Relaxed crystal structures

Mn2MoF7 (C2), relaxed in r2SCAN+U:
{"group": "C2", "cell": {"a": 18.429, "b": 4.974, "c": 5.896, "beta": 91.8}, "sites": [["Mn", "4c", 0.2494, 0, 0.2618], ["Mn", "4c", 0.4049, 0.4975, 0.4454], ["Mo", "4c", 0.3975, 0.0002, 0.9496], ["F", "4c", 0.2912, 0.3342, 0.4414], ["F", "4c", 0.2906, 0.1606, 0.9403], ["F", "4c", 0.3545, 0.8255, 0.2459], ["F", "4c", 0.3549, 0.6778, 0.7522], ["F", "4c", 0.426, 0.3228, 0.1389], ["F", "4c", 0.4257, 0.1747, 0.6574], ["F", "2a", 0, 0.3382, 0], ["F", "2b", 0, 0.1804, 0.5]]}

Mn2WF7 (C2), relaxed in r2SCAN+U:
{"group": "C2", "cell": {"a": 18.543, "b": 4.936, "c": 5.926, "beta": 92.69}, "sites": [["Mn", "4c", 0.2491, 0, 0.2634], ["Mn", "4c", 0.4049, 0.498, 0.4521], ["W", "4c", 0.3963, 0.0014, 0.9552], ["F", "4c", 0.2911, 0.3348, 0.4432], ["F", "4c", 0.2893, 0.16, 0.944], ["F", "4c", 0.3541, 0.8298, 0.2519], ["F", "4c", 0.3547, 0.6773, 0.7529], ["F", "4c", 0.425, 0.3278, 0.1455], ["F", "4c", 0.4252, 0.1706, 0.6615], ["F", "2a", 0, 0.3486, 0], ["F", "2b", 0, 0.1794, 0.5]]}

Mn2MoF7 (C2), relaxed in r2SCAN:
{"group": "C2", "cell": {"a": 18.356, "b": 4.944, "c": 5.864, "beta": 91.82}, "sites": [["Mn", "4c", 0.2491, 0, 0.2621], ["Mn", "4c", 0.4049, 0.4977, 0.4458], ["Mo", "4c", 0.397, 0.0012, 0.9503], ["F", "4c", 0.2911, 0.3328, 0.4413], ["F", "4c", 0.2901, 0.161, 0.9404], ["F", "4c", 0.3545, 0.8254, 0.2474], ["F", "4c", 0.355, 0.679, 0.752], ["F", "4c", 0.4256, 0.3237, 0.1386], ["F", "4c", 0.425, 0.1742, 0.6579], ["F", "2a", 0, 0.3474, 0], ["F", "2b", 0, 0.1775, 0.5]]}

Mn2MoF7 (C2221), relaxed in r2SCAN+U:
{"group": "C222_1", "cell": {"a": 22.046, "b": 4.968, "c": 4.906}, "sites": [["Mo", "4a", 0.5657, 0, 0], ["Mn", "4a", 0.8663, 0, 0], ["Mn", "4a", 0.7163, 0, 0], ["F", "4b", 0, 0.3391, 0.25], ["F", "8c", 0.0711, 0.8201, 0.2574], ["F", "8c", 0.1395, 0.3346, 0.2181], ["F", "8c", 0.2113, 0.8203, 0.2877]]}

Mn2MoF7 (C2221), relaxed in HSE06:
{"group": "C222_1", "cell": {"a": 22.019, "b": 5.012, "c": 4.913}, "sites": [["Mo", "4a", 0.5659, 0, 0], ["Mn", "4a", 0.8667, 0, 0], ["Mn", "4a", 0.7162, 0, 0], ["F", "4b", 0, 0.3481, 0.25], ["F", "8c", 0.0722, 0.814, 0.256], ["F", "8c", 0.1388, 0.334, 0.2148], ["F", "8c", 0.2115, 0.8177, 0.2916]]}

Mn2MoF7 (Cc), relaxed in r2SCAN+U:
{"group": "Cc", "cell": {"a": 18.57, "b": 5.019, "c": 5.806, "beta": 91.6}, "sites": [["Mo", "4a", 0.398, 0.7512, 0.95], ["Mn", "4a", 0.2398, 0.7536, 0.2428], ["Mn", "4a", 0.0954, 0.752, 0.5781], ["F", "4a", 0.2942, 0.0771, 0.4448], ["F", "4a", 0.3588, 0.5768, 0.2528], ["F", "4a", 0.4279, 0.0715, 0.1488], ["F", "4a", 0.4941, 0.5801, -0.0111], ["F", "4a", 0.2189, 0.4138, 0.0594], ["F", "4a", 0.1458, 0.9483, 0.2844], ["F", "4a", 0.0775, 0.4332, 0.3762]]}

PbMn2F6 (Pmn21), relaxed in r2SCAN+U:
{"group": "Pmn2_1", "cell": {"a": 8.22, "b": 5.995, "c": 5.695}, "sites": [["Pb", "2a", 0, 0.8246, 0.99], ["Mn", "4b", 0.25, 0.7325, 0.506], ["F", "2a", 0, 0.2254, 0.0687], ["F", "2a", 0, 0.734, 0.4143], ["F", "4b", 0.2178, 0.0224, 0.7344], ["F", "4b", 0.1985, 0.5562, 0.8164]]}

LiMnF3 (R3c), relaxed in r2SCAN+U:
{"group": "R3c", "cell": {"a": 5.211, "c": 13.995}, "sites": [["Li", "6a", 0, 0, 0.29], ["Mn", "6a", 0, 0, 0.0011], ["F", "18b", 0.0176, 0.3733, 0.0623]]}

Mn2IF3 (C2), relaxed in r2SCAN+U:
{"group": "C2", "cell": {"a": 10.991, "b": 5.756, "c": 6.705, "beta": 118.56}, "sites": [["Mn", "4c", 0.8732, 0, 0.6199], ["I", "2a", 0, 0.2684, 0], ["F", "2b", 0, 0.9117, 0.5], ["F", "4c", 0.7338, 0.2183, 0.3973]]}

Mn2IF3 (Pc), relaxed in r2SCAN+U:
{"group": "Pn", "cell": {"a": 7.055, "b": 5.511, "c": 6.938, "beta": 63.23}, "sites": [["Mn", "2a", 0.17, 0.9885, 0.98], ["Mn", "2a", 0.8175, 0.5303, 1.0736], ["I", "2a", 0.0779, 0.2732, 0.3748], ["F", "2a", 0.1105, 0.6886, 0.8232], ["F", "2a", 0.9768, 0.2268, 0.9261], ["F", "2a", 0.8986, 0.812, 0.2224]]}

Mn2MoF7 (P21), relaxed in r2SCAN+U:
{"group": "P2_1", "cell": {"a": 8.108, "b": 5.037, "c": 8.133, "beta": 121.68}, "sites": [["Mo", "2a", 0.7108, 0, 0.1308], ["Mn", "2a", 0.3927, 0.0211, 0.2922], ["Mn", "2a", 0.8825, 0.0118, 0.6102], ["F", "2a", 0.9282, 0.2518, 0.1883], ["F", "2a", 0.6665, 0.1945, 0.3298], ["F", "2a", 0.3798, 0.2994, 0.4762], ["F", "2a", 0.1, 0.2823, 0.6233], ["F", "2a", 0.8158, 0.2742, 0.7498], ["F", "2a", 0.523, 0.2615, 0.9058], ["F", "2a", 0.2604, 0.2678, 0.056]]}
